Relaxed crystal structures

Rb2Cd3SnAs4 (Cm), relaxed in r2SCAN+rVV10:
{"group": "Cm", "cell": {"a": 18.557, "b": 4.437, "c": 7.697, "beta": 114.59}, "sites": [["Rb", "2a", 0, 0, 0], ["Rb", "2a", 0.4956, 0, 0.4793], ["Cd", "2a", 0.1728, 0, 0.5129], ["Cd", "2a", 0.2931, 0, 0.9636], ["Cd", "2a", 0.6747, 0, 0.9836], ["Sn", "2a", 0.8054, 0, 0.4526], ["As", "2a", 0.1266, 0, 0.788], ["As", "2a", 0.3552, 0, 0.682], ["As", "2a", 0.6489, 0, 0.304], ["As", "2a", 0.8554, 0, 0.1773]]}

Rb2Cd3SnBi4 (P-4m2), relaxed in r2SCAN+rVV10:
{"group": "P-4m2", "cell": {"a": 4.857, "c": 14.446}, "sites": [["Rb", "2g", 0, 0.5, 0.2362], ["Cd", "1a", 0, 0, 0], ["Cd", "1b", 0.5, 0.5, 0], ["Cd", "1c", 0.5, 0.5, 0.5], ["Sn", "1d", 0, 0, 0.5], ["Bi", "2g", 0, 0.5, 0.6273], ["Bi", "2g", 0, 0.5, 0.877]]}

Rb2Hg3PbBi4 (P4mm), relaxed in r2SCAN+rVV10:
{"group": "P4mm", "cell": {"a": 5.123, "c": 12.901}, "sites": [["Rb", "1a", 0, 0, 0], ["Rb", "1b", 0.5, 0.5, 0.514], ["Hg", "1a", 0, 0, 0.4084], ["Hg", "1a", 0, 0, 0.6199], ["Hg", "1b", 0.5, 0.5, 0.8935], ["Pb", "1b", 0.5, 0.5, 0.1257], ["Bi", "2c", 0.5, 0, 0.2714], ["Bi", "2c", 0.5, 0, 0.7548]]}

Cs2Hg3PbBi4 (P4mm), relaxed in r2SCAN+rVV10:
{"group": "P4mm", "cell": {"a": 5.234, "c": 12.635}, "sites": [["Cs", "1a", 0, 0, 0], ["Cs", "1b", 0.5, 0.5, 0.5067], ["Hg", "1a", 0, 0, 0.4004], ["Hg", "1a", 0, 0, 0.619], ["Hg", "1b", 0.5, 0.5, 0.8805], ["Pb", "1b", 0.5, 0.5, 0.1197], ["Bi", "2c", 0.5, 0, 0.2626], ["Bi", "2c", 0.5, 0, 0.7518]]}

Na2Hg3PbBi4 (P4/mmm), relaxed in r2SCAN+rVV10:
{"group": "P4/mmm", "cell": {"a": 3.46, "c": 23.107}, "sites": [["Pb", "1a", 0, 0, 0], ["Hg", "2h", 0.5, 0.5, 0.094], ["Bi", "2g", 0, 0, 0.1931], ["Na", "2h", 0.5, 0.5, 0.2963], ["Bi", "2g", 0, 0, 0.3986], ["Hg", "1d", 0.5, 0.5, 0.5]]}

HgBi (P4/mmm), no spin, relaxed in r2SCAN+rVV10:
{"group": "P4/mmm", "cell": {"a": 3.358, "c": 4.842}, "sites": [["Bi", "1a", 0, 0, 0], ["Hg", "1d", 0.5, 0.5, 0.5]]}

Na2Hg3PbBi4 (P4/mmm), relaxed in r2SCAN+rVV10:
{"group": "P4/mmm", "cell": {"a": 3.283, "c": 26.492}, "sites": [["Pb", "1a", 0, 0, 0], ["Bi", "2g", 0, 0, 0.1224], ["Bi", "2g", 0, 0, 0.2422], ["Na", "2h", 0.5, 0.5, 0.3356], ["Hg", "2g", 0, 0, 0.4161], ["Hg", "1d", 0.5, 0.5, 0.5]]}

Li2Hg3PbBi4 (P4/mmm), relaxed in r2SCAN+rVV10:
{"group": "P4/mmm", "cell": {"a": 3.264, "c": 24.831}, "sites": [["Pb", "1a", 0, 0, 0], ["Bi", "2g", 0, 0, 0.1301], ["Bi", "2g", 0, 0, 0.2591], ["Li", "2h", 0.5, 0.5, 0.3441], ["Hg", "2g", 0, 0, 0.4125], ["Hg", "1d", 0.5, 0.5, 0.5]]}

Li2Hg3PbBi4 (P4/mmm), relaxed in PBEsol:
{"group": "P4/mmm", "cell": {"a": 3.258, "c": 24.524}, "sites": [["Pb", "1a", 0, 0, 0], ["Bi", "2g", 0, 0, 0.1314], ["Bi", "2g", 0, 0, 0.2611], ["Li", "2h", 0.5, 0.5, 0.3472], ["Hg", "2g", 0, 0, 0.4141], ["Hg", "1d", 0.5, 0.5, 0.5]]}

Cs2Hg3PbBi4 (P4mm), relaxed in r2SCAN+rVV10:
{"group": "P4mm", "cell": {"a": 4.827, "c": 15.908}, "sites": [["Bi", "2c", 0.5, 0, 0.0886], ["Bi", "2c", 0.5, 0, 0.9033], ["Cs", "1a", 0, 0, 0.2836], ["Hg", "1b", 0.5, 0.5, 0.3843], ["Hg", "2c", 0.5, 0, 0.49], ["Pb", "1a", 0, 0, 0.5944], ["Cs", "1b", 0.5, 0.5, 0.7099]]}

Li2Hg3PbBi4 (P4mm), relaxed in r2SCAN+rVV10:
{"group": "P4mm", "cell": {"a": 3.264, "c": 24.696}, "sites": [["Pb", "1a", 0, 0, 0], ["Bi", "1a", 0, 0, 0.1278], ["Bi", "1a", 0, 0, 0.2587], ["Bi", "1a", 0, 0, 0.3899], ["Bi", "1a", 0, 0, 0.5205], ["Li", "1b", 0.5, 0.5, 0.6057], ["Hg", "1a", 0, 0, 0.675], ["Hg", "1b", 0.5, 0.5, 0.7635], ["Hg", "1a", 0, 0, 0.8517], ["Li", "1b", 0.5, 0.5, 0.9182]]}

Li2Hg3PbBi4 (Pmmm), relaxed in r2SCAN+rVV10:
{"group": "Pmmm", "cell": {"a": 3.258, "b": 3.34, "c": 24.112}, "sites": [["Li", "2q", 0, 0, 0.1582], ["Hg", "1a", 0, 0, 0], ["Hg", "2t", 0.5, 0.5, 0.0887], ["Pb", "1d", 0.5, 0, 0.5], ["Bi", "2t", 0.5, 0.5, 0.2439], ["Bi", "2t", 0.5, 0.5, 0.377]]}

Li2Hg3PbBi4 (P4/mmm), relaxed in r2SCAN+rVV10:
{"group": "P4/mmm", "cell": {"a": 3.319, "c": 23.701}, "sites": [["Hg", "1a", 0, 0, 0], ["Hg", "2h", 0.5, 0.5, 0.0896], ["Li", "2g", 0, 0, 0.1606], ["Bi", "2h", 0.5, 0.5, 0.2472], ["Bi", "2h", 0.5, 0.5, 0.3812], ["Pb", "1b", 0, 0, 0.5]]}
